Relaxed structures from a DFT study of an adatom of Ti on free-standing monolayer 1T-HfS2

They can include metastable forms and reference structures, such as a clean host or a free molecule. Learned potentials proposed many of the starting structures, and made any amorphous part.

A slab (Hf36S72Ti, charge +2, net moment 2 μB), relaxed in r2SCAN+rVV10:
109
Lattice="21.7999 0 0 -10.8999 18.8793 0 0 0 19" pbc="T T F"
S 19.947 1.049 7.484
S 1.854 1.05 7.483
S 5.49 1.07 7.537
S 16.311 1.07 7.538
S 0.001 4.19 7.514
S 3.656 4.192 7.541
S 18.145 4.191 7.541
S -1.823 7.337 7.52
S 1.825 7.337 7.521
S 5.467 7.331 7.549
S 16.334 7.331 7.549
S 10.901 10.443 7.536
S -3.639 10.484 7.52
S 0.001 10.488 7.516
S 3.641 10.484 7.521
S 7.28 10.47 7.54
S 14.521 10.47 7.54
S -5.452 13.636 7.514
S -1.815 13.643 7.521
S 1.817 13.643 7.522
S 5.454 13.636 7.515
S 9.1 13.602 7.484
S 12.701 13.602 7.484
S -7.246 16.811 7.483
S -3.623 16.801 7.542
S 3.625 16.801 7.543
S 7.247 16.811 7.485
S 10.901 16.781 7.462
S 9.089 1.059 7.583
S 12.712 1.059 7.583
S 7.28 4.192 7.582
S 10.901 4.193 7.6
S 14.521 4.192 7.582
S 9.091 7.33 7.581
S 12.71 7.33 7.581
S 0.001 16.8 7.551
Hf 0.001 0.069 8.787
Hf -9.023 15.698 8.789
Hf 9.024 15.697 8.789
Hf 3.73 0.053 8.905
Hf 18.07 0.054 8.905
Hf 0.001 6.306 8.945
Hf 10.901 12.476 8.905
Hf -7.24 12.559 8.95
Hf -3.62 12.578 8.945
Hf 3.622 12.578 8.946
Hf 7.306 -0.002 9.019
Hf 10.9 0.003 9.016
Hf 14.494 -0.001 9.019
Hf 9.091 3.15 9.041
Hf 12.71 3.15 9.041
Hf -1.826 3.181 8.952
Hf 1.827 3.181 8.952
Hf 5.469 3.179 9.018
Hf 16.331 3.18 9.018
Hf -3.632 6.306 8.966
Hf 3.633 6.305 8.966
Hf 7.27 6.29 9.013
Hf 10.9 6.284 9.039
Hf 14.531 6.29 9.013
Hf -5.437 9.432 8.965
Hf -1.811 9.441 8.952
Hf 1.813 9.441 8.953
Hf 5.439 9.432 8.966
Hf 9.064 9.405 9.015
Hf 12.737 9.405 9.016
Hf 0 12.58 8.954
Hf 7.241 12.559 8.951
Hf -5.414 15.721 8.95
Hf -1.805 15.724 8.967
Hf 1.806 15.724 8.968
Hf 5.415 15.722 8.952
S 0.001 2.051 10.346
S -7.305 14.705 10.346
S 7.307 14.706 10.347
S 3.616 2.074 10.395
S 18.185 2.074 10.395
S -1.807 5.236 10.396
S 1.808 5.236 10.396
S 5.433 5.252 10.44
S 16.368 5.252 10.44
S -3.625 8.395 10.402
S 0 8.387 10.39
S 3.626 8.394 10.403
S 7.251 8.401 10.439
S 14.55 8.401 10.439
S -5.452 11.548 10.395
S -1.819 11.537 10.39
S 1.82 11.537 10.391
S 5.453 11.547 10.396
S 9.095 11.562 10.394
S 12.707 11.563 10.394
S -3.644 14.679 10.396
S 0 14.673 10.404
S 3.645 14.679 10.397
S 10.901 14.702 10.37
S -9.099 17.821 10.37
S -5.479 17.825 10.395
S -1.818 17.809 10.442
S 1.819 17.81 10.442
S 5.48 17.825 10.396
S 9.103 17.82 10.371
S 7.256 2.09 10.454
S 10.9 2.087 10.47
S 14.545 2.09 10.454
S 9.075 5.249 10.468
S 12.726 5.249 10.468
S 10.901 8.403 10.452
Ti 10.902 16.781 11.538

A slab (Hf36S72Ti, charge +2, net moment 2 μB), relaxed in r2SCAN+rVV10:
109
Lattice="21.7999 0 0 -10.8999 18.8793 0 0 0 19" pbc="T T F"
S 1.878 1.084 7.412
S 19.934 1.074 7.41
S 10.896 16.727 7.411
S 5.494 1.084 7.529
S 16.303 1.085 7.518
S 0.004 4.179 7.514
S 3.686 4.217 7.53
S 18.114 4.216 7.511
S -1.826 7.338 7.53
S 1.832 7.338 7.538
S -3.644 10.483 7.54
S 0.003 10.486 7.528
S 3.646 10.481 7.547
S -5.458 13.628 7.531
S -1.818 13.638 7.528
S 1.821 13.638 7.53
S 5.46 13.627 7.535
S 9.091 13.577 7.519
S 12.708 13.579 7.512
S -7.28 16.793 7.514
S -3.63 16.797 7.536
S 0.001 16.797 7.546
S 3.631 16.795 7.535
S 7.282 16.791 7.511
S 9.089 1.068 7.577
S 12.709 1.067 7.573
S 7.283 4.206 7.596
S 10.898 4.204 7.607
S 14.512 4.207 7.586
S 5.469 7.338 7.579
S 9.089 7.336 7.608
S 12.707 7.337 7.603
S 16.33 7.339 7.566
S 7.278 10.473 7.574
S 10.899 10.466 7.587
S 14.52 10.474 7.567
Hf 0.011 0.007 8.594
Hf 3.72 0.035 8.879
Hf 18.08 0.037 8.866
Hf 1.892 3.204 8.879
Hf 19.906 3.206 8.862
Hf 0 6.312 8.948
Hf 9.071 15.639 8.868
Hf 12.729 15.637 8.863
Hf -5.433 15.723 8.947
Hf 5.434 15.724 8.948
Hf 10.9 0 9.001
Hf 5.495 3.172 9.027
Hf 9.097 3.153 9.044
Hf 12.703 3.154 9.039
Hf 16.306 3.172 9.012
Hf -3.646 6.328 8.986
Hf 3.646 6.327 9.001
Hf 7.278 6.302 9.047
Hf 14.522 6.302 9.035
Hf -5.449 9.44 8.992
Hf -1.813 9.45 8.96
Hf 1.814 9.449 8.968
Hf 5.449 9.44 9.003
Hf 9.082 9.426 9.039
Hf 12.719 9.425 9.037
Hf 10.899 12.534 9.014
Hf -7.243 12.558 8.987
Hf -3.623 12.585 8.962
Hf 0.001 12.587 8.963
Hf 3.625 12.585 8.966
Hf 7.244 12.558 8.993
Hf -1.81 15.726 8.965
Hf 1.811 15.726 8.966
Hf -3.598 18.873 8.999
Hf 3.597 18.875 8.993
Hf 10.9 6.294 9.057
S -0.004 2.042 10.324
S -9.135 17.855 10.324
S 9.134 17.861 10.324
S 3.596 2.077 10.371
S 14.546 2.086 10.448
S 18.203 2.081 10.359
S -1.811 5.207 10.373
S 1.805 5.211 10.383
S 16.369 5.243 10.444
S -3.62 8.393 10.421
S -0.002 8.378 10.399
S 3.619 8.396 10.433
S -5.441 11.548 10.422
S -1.815 11.538 10.401
S 1.814 11.54 10.405
S 5.442 11.551 10.43
S 9.078 11.555 10.449
S 12.725 11.555 10.445
S -7.296 14.708 10.374
S -3.645 14.69 10.399
S 0 14.681 10.405
S 3.647 14.692 10.4
S 7.296 14.712 10.378
S 10.903 14.725 10.36
S -5.484 17.838 10.383
S -1.82 17.816 10.431
S 1.823 17.818 10.429
S 5.489 17.843 10.377
S 7.257 2.083 10.457
S 10.902 2.082 10.467
S 5.432 5.243 10.458
S 9.08 5.242 10.487
S 12.725 5.242 10.481
S 7.254 8.401 10.469
S 10.902 8.399 10.482
S 14.549 8.4 10.46
Ti 21.797 -0.001 11.59

A slab (Hf36S72Ti, charge +2, net moment 2 μB), relaxed in r2SCAN+rVV10:
109
Lattice="21.7999 0 0 -10.8999 18.8793 0 0 0 19" pbc="T T F"
S 1.896 1.095 7.357
S 19.905 1.095 7.359
S 10.9 16.691 7.357
S 5.504 1.087 7.512
S 16.298 1.087 7.514
S 0 4.182 7.494
S 3.693 4.223 7.513
S 18.108 4.222 7.513
S -1.831 7.34 7.531
S 1.832 7.34 7.532
S -3.647 10.481 7.548
S 0.001 10.487 7.532
S 3.648 10.481 7.55
S -5.459 13.623 7.531
S -1.818 13.637 7.532
S 1.82 13.637 7.533
S 5.46 13.624 7.533
S 9.089 13.571 7.513
S 12.711 13.571 7.512
S -7.278 16.789 7.493
S -3.627 16.796 7.532
S 0.001 16.799 7.55
S 3.628 16.796 7.534
S 7.279 16.789 7.496
S 9.094 1.071 7.579
S 12.707 1.071 7.579
S 7.292 4.21 7.594
S 10.9 4.207 7.617
S 14.509 4.21 7.594
S 5.474 7.341 7.579
S 9.093 7.337 7.617
S 12.707 7.337 7.616
S 16.327 7.34 7.578
S 7.28 10.469 7.579
S 10.9 10.46 7.593
S 14.52 10.469 7.577
Hf 0 0 8.447
Hf 3.719 0.032 8.853
Hf 18.082 0.032 8.857
Hf 1.887 3.205 8.855
Hf 19.914 3.205 8.856
Hf 0 6.314 8.937
Hf 9.069 15.643 8.856
Hf 12.731 15.643 8.854
Hf -5.433 15.724 8.937
Hf 5.433 15.723 8.94
Hf 10.9 0.001 9.009
Hf 5.494 3.172 9.01
Hf 9.097 3.153 9.049
Hf 12.705 3.154 9.049
Hf 16.308 3.171 9.01
Hf -3.647 6.325 8.991
Hf 3.648 6.325 8.992
Hf 7.279 6.301 9.049
Hf 14.522 6.301 9.048
Hf -5.449 9.44 9.007
Hf -1.814 9.449 8.966
Hf 1.815 9.449 8.967
Hf 5.45 9.44 9.009
Hf 9.083 9.425 9.049
Hf 12.718 9.425 9.048
Hf 10.9 12.536 9.009
Hf -7.246 12.558 8.99
Hf -3.624 12.585 8.966
Hf 0 12.587 8.968
Hf 3.625 12.584 8.968
Hf 7.247 12.558 8.992
Hf -1.81 15.727 8.967
Hf 1.81 15.727 8.968
Hf -3.599 18.877 8.991
Hf 3.599 18.877 8.993
Hf 10.901 6.294 9.071
S 0.001 1.987 10.255
S 3.59 2.073 10.346
S 18.21 2.074 10.348
S 10.901 14.734 10.347
S -9.178 17.886 10.253
S 9.18 17.886 10.255
S -1.803 5.2 10.369
S 1.804 5.199 10.368
S -3.617 8.391 10.429
S 0 8.371 10.397
S 3.617 8.39 10.431
S -1.815 11.538 10.406
S 1.815 11.538 10.407
S -5.442 11.552 10.429
S 5.443 11.552 10.431
S -7.299 14.719 10.367
S -3.65 14.694 10.397
S 0 14.683 10.407
S 3.651 14.694 10.399
S 7.301 14.719 10.37
S -5.496 17.842 10.368
S -1.826 17.817 10.431
S 1.826 17.817 10.432
S 5.497 17.842 10.37
S 7.25 2.083 10.451
S 10.9 2.081 10.475
S 14.55 2.083 10.452
S 5.429 5.238 10.451
S 9.076 5.24 10.495
S 12.725 5.24 10.495
S 16.372 5.239 10.451
S 7.252 8.4 10.475
S 10.901 8.4 10.494
S 14.549 8.4 10.474
S 9.079 11.56 10.452
S 12.722 11.56 10.45
Ti 0.002 0 11.643

A slab (Hf36S72Ti, charge +2), relaxed in r2SCAN+rVV10:
109
Lattice="21.7999 0 0 -10.8999 18.8793 0 0 0 19" pbc="T T F"
S 1.862 1.076 7.525
S 19.937 1.076 7.526
S 10.9 16.729 7.525
S 5.504 1.093 7.614
S 16.297 1.093 7.619
S 0 4.18 7.619
S 3.698 4.221 7.616
S 18.102 4.22 7.618
S -1.828 7.338 7.641
S 1.829 7.339 7.641
S -3.644 10.482 7.649
S 0.001 10.487 7.635
S -5.459 13.627 7.639
S -1.818 13.636 7.633
S 1.82 13.637 7.636
S 5.46 13.628 7.643
S 9.094 13.568 7.618
S 12.705 13.568 7.616
S -7.281 16.79 7.617
S -3.63 16.794 7.638
S 3.632 16.795 7.643
S 7.281 16.791 7.62
S 9.092 1.07 7.678
S 12.711 1.07 7.681
S 7.289 4.209 7.696
S 10.901 4.208 7.716
S 14.513 4.208 7.699
S 5.472 7.339 7.68
S 9.094 7.337 7.717
S 12.707 7.337 7.717
S 16.329 7.338 7.68
S 3.646 10.483 7.651
S 7.281 10.473 7.681
S 10.9 10.465 7.698
S 14.519 10.472 7.68
S 0.002 16.796 7.65
Hf 0 0.001 8.783
Hf 3.728 0.057 8.943
Hf 18.073 0.056 8.947
Hf 1.913 3.201 8.945
Hf 19.889 3.201 8.946
Hf 9.084 15.624 8.946
Hf 12.716 15.624 8.944
Hf 5.506 3.179 9.13
Hf 9.101 3.153 9.148
Hf 16.296 3.178 9.135
Hf -3.641 6.332 9.101
Hf 0 6.306 9.06
Hf 3.642 6.332 9.101
Hf 7.28 6.305 9.149
Hf -5.447 9.441 9.102
Hf -1.811 9.449 9.07
Hf 1.812 9.449 9.071
Hf 5.448 9.442 9.104
Hf 12.721 9.423 9.15
Hf 10.901 12.522 9.133
Hf -7.237 12.56 9.1
Hf -3.623 12.587 9.069
Hf 0 12.587 9.072
Hf 3.624 12.587 9.072
Hf 7.238 12.56 9.102
Hf -5.44 15.728 9.058
Hf -1.812 15.725 9.069
Hf 1.811 15.725 9.072
Hf 5.439 15.727 9.062
Hf -3.595 18.868 9.098
Hf 0.001 18.877 9.102
Hf 3.596 18.868 9.103
Hf 12.701 3.153 9.15
Hf 10.9 6.294 9.175
Hf 14.521 6.304 9.15
Hf 9.08 9.424 9.15
S 0.001 2.088 10.484
S 3.601 2.079 10.462
S 18.2 2.079 10.465
S -1.813 5.202 10.477
S 1.814 5.202 10.477
S -3.618 8.396 10.534
S 0 8.377 10.506
S 3.619 8.395 10.535
S -5.439 11.549 10.533
S -1.815 11.539 10.509
S 1.815 11.539 10.511
S 5.44 11.548 10.536
S -7.302 14.709 10.475
S -3.646 14.692 10.504
S 0 14.683 10.51
S 3.646 14.692 10.508
S 7.303 14.709 10.478
S 10.901 14.723 10.463
S -9.091 17.837 10.484
S -1.821 17.816 10.533
S 1.82 17.817 10.536
S 9.093 17.836 10.485
S -5.488 17.85 10.474
S 5.489 17.85 10.479
S 7.258 2.082 10.556
S 10.9 2.079 10.574
S 14.543 2.083 10.561
S 5.432 5.244 10.558
S 9.076 5.24 10.594
S 12.724 5.241 10.595
S 16.369 5.245 10.56
S 7.251 8.4 10.574
S 10.901 8.4 10.595
S 14.551 8.401 10.574
S 9.075 11.554 10.559
S 12.727 11.554 10.558
Ti 0.001 0.001 11.475

A slab (Hf36S72Ti, net moment 2 μB), relaxed in r2SCAN+rVV10:
109
Lattice="21.7999 0 0 -10.8999 18.8793 0 0 0 19" pbc="T T F"
S 9.081 1.049 7.65
S 12.72 1.049 7.65
S 5.453 1.051 7.641
S 16.348 1.051 7.64
S 7.265 4.194 7.65
S 9.084 7.345 7.65
S 10.9 10.486 7.641
S 10.901 16.782 7.561
S 1.814 1.037 7.655
S 19.987 1.038 7.654
S 0 4.184 7.662
S 3.628 4.189 7.655
S 10.901 4.196 7.65
S 14.536 4.194 7.651
S 18.172 4.189 7.655
S -1.814 7.339 7.657
S 1.814 7.339 7.656
S 5.448 7.344 7.65
S 12.717 7.345 7.651
S 16.353 7.344 7.653
S -3.634 10.493 7.658
S 0 10.489 7.656
S 3.635 10.493 7.654
S 7.27 10.497 7.653
S 14.531 10.497 7.656
S -5.46 13.641 7.663
S -1.821 13.634 7.657
S 1.821 13.635 7.655
S 5.461 13.642 7.659
S 9.093 13.643 7.653
S 12.709 13.643 7.655
S -7.278 16.785 7.655
S -3.642 16.78 7.655
S 0 16.779 7.651
S 3.642 16.781 7.654
S 7.278 16.785 7.652
Hf 3.661 0.016 9.055
Hf 10.901 0 9.08
Hf 18.142 0.015 9.054
Hf 1.81 3.13 9.096
Hf 9.083 3.147 9.087
Hf 12.718 3.147 9.087
Hf 19.99 3.13 9.096
Hf 5.449 3.154 9.094
Hf 16.353 3.153 9.093
Hf -3.631 6.289 9.089
Hf 0 6.287 9.097
Hf 3.631 6.289 9.088
Hf 7.266 6.295 9.08
Hf 10.9 6.295 9.087
Hf 14.535 6.294 9.082
Hf -5.453 9.444 9.09
Hf -1.818 9.439 9.092
Hf 1.819 9.439 9.09
Hf 5.453 9.444 9.086
Hf 9.078 9.439 9.092
Hf 12.723 9.439 9.094
Hf -3.638 12.589 9.098
Hf 0.001 12.588 9.091
Hf 3.639 12.59 9.094
Hf 7.278 12.601 9.094
Hf 10.901 12.558 9.055
Hf 14.523 12.6 9.097
Hf -5.467 15.735 9.097
Hf -1.821 15.734 9.088
Hf 1.822 15.734 9.087
Hf 5.468 15.736 9.094
Hf 9.126 15.757 9.06
Hf 12.675 15.757 9.062
Hf 10.9 18.83 9.061
Hf -3.628 18.875 9.093
Hf 3.63 18.876 9.092
S 0.001 2.058 10.538
S 3.638 2.097 10.526
S 7.267 2.098 10.526
S 10.9 2.097 10.521
S 14.534 2.097 10.526
S 18.163 2.097 10.526
S -1.816 5.236 10.529
S 1.817 5.237 10.529
S 5.451 5.247 10.527
S 9.082 5.245 10.522
S 12.718 5.245 10.522
S 16.35 5.247 10.528
S -3.635 8.39 10.526
S 0.001 8.39 10.528
S 3.636 8.39 10.524
S 7.265 8.39 10.526
S 10.9 8.392 10.526
S 14.535 8.389 10.528
S -5.457 11.542 10.53
S -1.817 11.539 10.529
S 1.819 11.539 10.527
S 5.457 11.542 10.526
S 9.086 11.535 10.525
S 12.714 11.535 10.527
S -7.301 14.705 10.539
S -3.64 14.689 10.529
S 0 14.686 10.524
S 3.641 14.688 10.527
S 7.302 14.704 10.536
S -5.448 17.836 10.526
S -1.814 17.83 10.527
S 1.815 17.83 10.526
S 5.449 17.835 10.525
S 10.9 14.593 10.601
S -9.004 17.876 10.601
S 9.005 17.876 10.599
Ti 10.899 16.782 11.439

A slab (Hf36S72Ti, net moment 2 μB), relaxed in r2SCAN+rVV10:
109
Lattice="21.7999 0 0 -10.8999 18.8793 0 0 0 19" pbc="T T F"
S 1.814 1.044 7.588
S 5.457 1.04 7.588
S 9.085 1.044 7.606
S 12.722 1.048 7.618
S 19.983 1.048 7.611
S 16.346 1.052 7.609
S 0 4.186 7.618
S 3.63 4.188 7.598
S 7.269 4.19 7.596
S 10.906 4.192 7.608
S 14.538 4.192 7.618
S 18.167 4.19 7.623
S -1.815 7.34 7.615
S 1.816 7.339 7.606
S 5.449 7.342 7.592
S 9.09 7.343 7.595
S 12.722 7.343 7.605
S 16.354 7.342 7.615
S -3.632 10.491 7.617
S 0.001 10.488 7.612
S 3.636 10.491 7.605
S 7.272 10.496 7.597
S 10.912 10.488 7.586
S 14.538 10.491 7.61
S -5.449 13.635 7.614
S -1.817 13.633 7.617
S 1.819 13.636 7.613
S 5.458 13.641 7.616
S 9.087 13.641 7.587
S 12.738 13.641 7.589
S -7.26 16.762 7.59
S -3.633 16.778 7.611
S 0.002 16.78 7.614
S 3.638 16.785 7.621
S 7.268 16.784 7.61
S 10.914 16.775 7.62
Hf 0.004 0.021 9.008
Hf 10.89 0.003 9.047
Hf 18.124 0.025 9.014
Hf 5.444 3.14 9.037
Hf 9.075 3.15 9.037
Hf 0.01 6.291 9.046
Hf 3.644 6.288 9.039
Hf 7.269 6.292 9.026
Hf 10.893 6.299 9.036
Hf 14.526 6.301 9.047
Hf 1.824 9.436 9.043
Hf 5.46 9.434 9.037
Hf 9.087 9.449 9.035
Hf 12.718 9.446 9.043
Hf 0 12.584 9.049
Hf 3.64 12.58 9.045
Hf 7.28 12.576 9.048
Hf 10.918 12.577 8.997
Hf 14.522 12.593 9.039
Hf -5.461 15.74 9.04
Hf -1.822 15.731 9.05
Hf 1.811 15.728 9.049
Hf 9.067 15.72 9.007
Hf -7.249 18.869 8.998
Hf -3.638 18.876 9.044
Hf 1.833 3.14 9.051
Hf -1.815 3.156 9.058
Hf 12.709 3.152 9.054
Hf 16.344 3.164 9.068
Hf -3.632 6.301 9.05
Hf -5.451 9.446 9.05
Hf -1.814 9.441 9.05
Hf -3.64 12.59 9.057
Hf -9.079 15.73 9.061
Hf 5.443 15.727 9.056
Hf 3.615 18.876 9.067
S 0.004 2.08 10.491
S 3.643 2.096 10.474
S 7.263 2.097 10.476
S 10.894 2.099 10.484
S 14.532 2.099 10.494
S 18.165 2.09 10.489
S -1.812 5.243 10.49
S 1.823 5.24 10.482
S 5.454 5.245 10.471
S 9.081 5.247 10.475
S 12.713 5.249 10.484
S 16.351 5.25 10.494
S -3.631 8.391 10.488
S 0.006 8.388 10.483
S 3.639 8.388 10.475
S 7.268 8.388 10.47
S 10.899 8.395 10.475
S 14.532 8.393 10.485
S -5.456 11.54 10.488
S -1.814 11.537 10.488
S 1.822 11.535 10.482
S 5.457 11.535 10.48
S 9.089 11.531 10.472
S 12.708 11.539 10.483
S 10.882 14.604 10.534
S -7.276 14.69 10.506
S -3.638 14.689 10.488
S 0.002 14.683 10.488
S 3.637 14.682 10.489
S 7.283 14.69 10.489
S -5.455 17.838 10.484
S -1.818 17.831 10.485
S 1.812 17.827 10.493
S 5.456 17.836 10.488
S -9.023 17.887 10.535
S 9.037 17.857 10.541
Ti 10.923 16.768 11.414

A slab (Hf36S72Ti, net moment 4 μB), relaxed in r2SCAN+rVV10:
109
Lattice="21.7999 0 0 -10.8999 18.8793 0 0 0 19" pbc="T T F"
S 1.819 1.052 7.578
S 5.462 1.057 7.577
S 9.084 1.052 7.595
S 12.716 1.052 7.595
S 16.337 1.057 7.577
S 19.982 1.051 7.577
S 0 4.194 7.596
S 3.636 4.196 7.587
S 7.269 4.197 7.596
S 10.9 4.197 7.593
S 14.531 4.196 7.595
S 18.165 4.195 7.586
S -1.815 7.342 7.595
S 1.816 7.342 7.595
S 5.452 7.342 7.595
S 9.085 7.341 7.598
S 12.715 7.341 7.597
S 16.349 7.343 7.594
S -3.634 10.491 7.596
S 0 10.489 7.587
S 3.634 10.49 7.596
S 7.269 10.488 7.59
S 10.899 10.474 7.58
S 14.531 10.488 7.589
S -5.453 13.637 7.598
S -1.818 13.635 7.595
S 1.818 13.635 7.595
S 5.453 13.636 7.598
S 9.082 13.632 7.58
S 12.718 13.633 7.58
S -7.264 16.782 7.579
S -3.633 16.784 7.587
S 0 16.783 7.593
S 3.633 16.784 7.587
S 7.264 16.782 7.578
S 10.9 16.782 7.606
Hf -0.001 0.043 8.978
Hf 3.686 0.031 8.977
Hf 7.287 -0.001 9.039
Hf 10.9 0.003 9.03
Hf 14.513 -0.001 9.039
Hf 18.113 0.032 8.977
Hf 9.087 3.15 9.039
Hf 12.713 3.149 9.038
Hf -1.826 3.166 9.028
Hf 1.826 3.165 9.029
Hf 5.459 3.166 9.04
Hf 16.341 3.166 9.039
Hf -3.633 6.303 9.029
Hf 0 6.301 9.03
Hf 3.633 6.302 9.03
Hf 7.269 6.293 9.033
Hf 10.9 6.289 9.041
Hf 14.531 6.293 9.032
Hf -5.442 9.437 9.031
Hf -1.814 9.443 9.033
Hf 1.814 9.442 9.033
Hf 5.442 9.436 9.031
Hf 9.072 9.423 9.043
Hf 12.728 9.424 9.042
Hf 10.899 12.526 8.979
Hf -7.257 12.57 9.031
Hf -3.629 12.584 9.031
Hf -0.001 12.583 9.033
Hf 3.627 12.584 9.031
Hf 7.255 12.569 9.031
Hf -9.049 15.713 8.98
Hf -5.431 15.732 9.029
Hf -1.81 15.729 9.029
Hf 1.809 15.729 9.029
Hf 5.429 15.733 9.029
Hf 9.045 15.712 8.979
S 0 2.08 10.472
S 3.638 2.089 10.458
S 7.265 2.097 10.478
S 10.9 2.095 10.474
S 14.535 2.098 10.478
S 18.162 2.089 10.458
S -1.816 5.241 10.47
S 1.816 5.242 10.471
S 5.449 5.248 10.473
S 9.081 5.246 10.475
S 12.72 5.246 10.475
S 16.351 5.248 10.472
S -3.633 8.391 10.479
S 0 8.389 10.471
S 3.632 8.391 10.48
S 7.262 8.39 10.475
S 10.9 8.393 10.481
S 14.537 8.39 10.474
S -5.452 11.54 10.472
S -1.819 11.539 10.471
S 1.818 11.539 10.472
S 5.452 11.54 10.472
S 9.093 11.539 10.461
S 12.707 11.539 10.46
S 10.899 14.618 10.502
S -7.282 14.694 10.473
S -3.636 14.686 10.47
S 0 14.685 10.478
S 3.636 14.686 10.471
S 7.282 14.694 10.473
S -5.456 17.84 10.458
S -1.814 17.829 10.472
S 1.814 17.829 10.471
S 5.456 17.84 10.458
S -9.027 17.865 10.501
S 9.026 17.864 10.5
Ti 10.899 16.782 11.423

A slab (Hf36S72Ti), relaxed in r2SCAN+rVV10:
109
Lattice="21.7999 0 0 -10.8999 18.8793 0 0 0 19" pbc="T T F"
S 16.345 1.053 7.63
S 20.003 1.052 7.644
S 7.274 16.765 7.641
S 10.876 16.797 7.586
S 1.817 1.06 7.705
S 5.442 1.078 7.707
S 9.067 1.065 7.697
S 12.706 1.056 7.66
S 0.01 4.191 7.71
S 7.251 4.205 7.744
S 10.879 4.208 7.704
S 14.523 4.202 7.66
S 18.181 4.194 7.664
S -1.801 7.333 7.695
S 1.824 7.336 7.735
S 12.696 7.349 7.696
S 16.352 7.34 7.667
S 9.067 7.351 7.742
S -3.628 10.481 7.669
S 0.014 10.48 7.7
S 3.642 10.486 7.734
S 7.268 10.486 7.748
S 10.871 10.482 7.704
S 14.519 10.488 7.675
S -5.458 13.641 7.67
S -1.807 13.636 7.669
S 1.832 13.627 7.694
S 5.459 13.63 7.706
S 9.074 13.63 7.701
S 12.681 13.608 7.658
S -7.26 16.828 7.659
S -3.639 16.796 7.676
S 0.003 16.782 7.667
S 3.642 16.772 7.662
S 3.636 4.196 7.751
S 5.449 7.343 7.759
Hf -9.05 15.715 8.919
Hf 7.289 18.867 9.04
Hf 7.273 -0.001 9.144
Hf 10.912 0.003 9.102
Hf 3.651 0.058 9.108
Hf 1.788 3.125 9.15
Hf 12.726 3.142 9.104
Hf 16.363 3.129 9.082
Hf 19.977 3.099 9.111
Hf 14.537 6.283 9.102
Hf 18.169 6.273 9.116
Hf -1.814 9.431 9.122
Hf 12.721 9.436 9.142
Hf 16.352 9.423 9.101
Hf 10.859 12.544 9.105
Hf -7.251 12.566 9.122
Hf -3.623 12.581 9.087
Hf 0.009 12.589 9.122
Hf 7.271 12.622 9.145
Hf -5.424 15.73 9.123
Hf -1.8 15.74 9.101
Hf 1.836 15.742 9.114
Hf 5.488 15.763 9.108
Hf 9.143 15.776 9.127
Hf 10.892 18.806 9.131
Hf 3.656 18.877 9.081
Hf 9.089 3.144 9.156
Hf 5.451 3.166 9.188
Hf -0.01 6.278 9.162
Hf 3.619 6.292 9.184
Hf 7.264 6.296 9.19
Hf 10.906 6.291 9.155
Hf 1.817 9.44 9.161
Hf 9.068 9.431 9.186
Hf 5.444 9.453 9.182
Hf 3.642 12.603 9.159
S 14.542 2.093 10.527
S 18.147 2.096 10.533
S 16.346 5.237 10.536
S -3.642 8.39 10.547
S -5.446 11.541 10.54
S -1.827 11.544 10.546
S -7.308 14.708 10.497
S -3.634 14.679 10.54
S -0.002 14.693 10.546
S 1.822 17.838 10.535
S 5.442 17.848 10.531
S -0.017 2.048 10.584
S 3.617 2.067 10.609
S 7.271 2.085 10.596
S 10.916 2.089 10.56
S -1.834 5.224 10.562
S 1.801 5.227 10.604
S 5.444 5.241 10.631
S 9.094 5.24 10.603
S 12.732 5.236 10.56
S -0.015 8.393 10.583
S 3.624 8.397 10.615
S 7.267 8.399 10.63
S 10.913 8.395 10.595
S 14.546 8.387 10.552
S 12.726 11.542 10.55
S 1.808 11.551 10.582
S 5.458 11.561 10.601
S 9.102 11.569 10.606
S 3.643 14.709 10.56
S 7.301 14.723 10.58
S 10.975 14.666 10.622
S -9.029 17.774 10.624
S -5.448 17.82 10.552
S -1.806 17.822 10.552
S 8.958 17.902 10.608
Ti 10.83 16.822 11.414
